Relaxed structures: Sr2IrGaO6

In Sr2IrGaO6, a fraction x of the Sr atoms was replaced by Ca. Every composition used one cell of 10 atoms with 2 of these sites, and the atoms and the lattice relaxed.

Sr2IrGaO6 (C2/m), spin-polarized, relaxed in PBEsol (VASP):
{"group": "C2/m", "cell": {"a": 9.55, "b": 5.497, "c": 5.581, "beta": 125.64}, "sites": [["Ga", "2a", 0, 0, 0], ["Ir", "2d", 0, 0.5, 0.5], ["O", "4i", 0.2492, 0, 0.1921], ["O", "8j", 0.0303, 0.2497, 0.2808], ["Sr", "4i", 0.2499, 0, 0.7475]]}

SrCaIrGaO6 (Cm), spin-polarized, relaxed in PBEsol (VASP):
{"group": "Cm", "cell": {"a": 9.441, "b": 5.458, "c": 5.532, "beta": 125.6}, "sites": [["Ca", "2a", 0.2501, 0, 0.7355], ["Ga", "2a", 0.0011, 0, 0.999], ["Ir", "2a", 0.4997, 0, 0.4996], ["O", "2a", 0.25, 0, 0.1574], ["O", "2a", 0.2504, 0.5, 0.8194], ["O", "4b", 0.0443, 0.2404, 0.3044], ["O", "4b", 0.4548, 0.2418, 0.7129], ["Sr", "2a", 0.2504, 0.5, 0.2546]]}
